Relaxed crystal structures

Cu2SiSe2S (Cmc21), relaxed in HSE06+D3:
{"group": "Cmc2_1", "cell": {"a": 11.306, "b": 6.537, "c": 6.147}, "sites": [["Cu", "8b", 0.1497, 0.1701, 0], ["Si", "4a", 0, 0.3398, 0.5153], ["Se", "8b", 0.1637, 0.179, 0.6154], ["S", "4a", 0, 0.3521, 0.1514]]}

CuSi2P3 (Cmc21), relaxed in HSE06+D3:
{"group": "Cmc2_1", "cell": {"a": 10.893, "b": 6.322, "c": 6.037}, "sites": [["Si", "8b", 0.1636, 0.1675, 0], ["Cu", "4a", 0, 0.3268, 0.4882], ["P", "8b", 0.1685, 0.1655, 0.6242], ["P", "4a", 0, 0.3341, 0.1162]]}

WMoSe2S2 (Cmc21), relaxed in HSE06+D3:
{"group": "Cmc2_1", "cell": {"a": 13.403, "b": 6.347, "c": 5.497}, "sites": [["Mo", "4a", 0, 0.1289, 0], ["W", "4a", 0, 0.6211, 0.0055], ["Se", "8b", 0.1253, 0.1264, 0.3361], ["S", "8b", 0.1151, 0.6235, 0.3359]]}

GeSi5 (Cmc21), relaxed in HSE06+D3:
{"group": "Cmc2_1", "cell": {"a": 11.457, "b": 6.616, "c": 6.312}, "sites": [["Si", "8b", 0.1674, 0.166, 0], ["Ge", "4a", 0, 0.3319, 0.499], ["Si", "8b", 0.1692, 0.1641, 0.6281], ["Si", "4a", 0, 0.3285, 0.1207]]}

B3As2P (Cc), relaxed in HSE06+D3:
{"group": "Cc", "cell": {"a": 5.686, "b": 9.851, "c": 5.683, "beta": 109.43}, "sites": [["P", "4a", 0, 0.0817, 0], ["As", "4a", 0.0002, 0.2481, 0.5014], ["As", "4a", 0.5011, 0.0839, 0.5014], ["B", "4a", 0.1175, 0.077, 0.3664], ["B", "4a", 0.1377, 0.4163, 0.3813], ["B", "4a", 0.1214, 0.243, 0.8805]]}

B3As2P (Imm2), relaxed in HSE06+D3:
{"group": "Imm2", "cell": {"a": 3.282, "b": 9.848, "c": 4.645}, "sites": [["P", "2a", 0, 0, 0], ["As", "4d", 0, 0.3344, 0.002], ["B", "2b", 0, 0.5, 0.7347], ["B", "4d", 0, 0.1608, 0.7599]]}
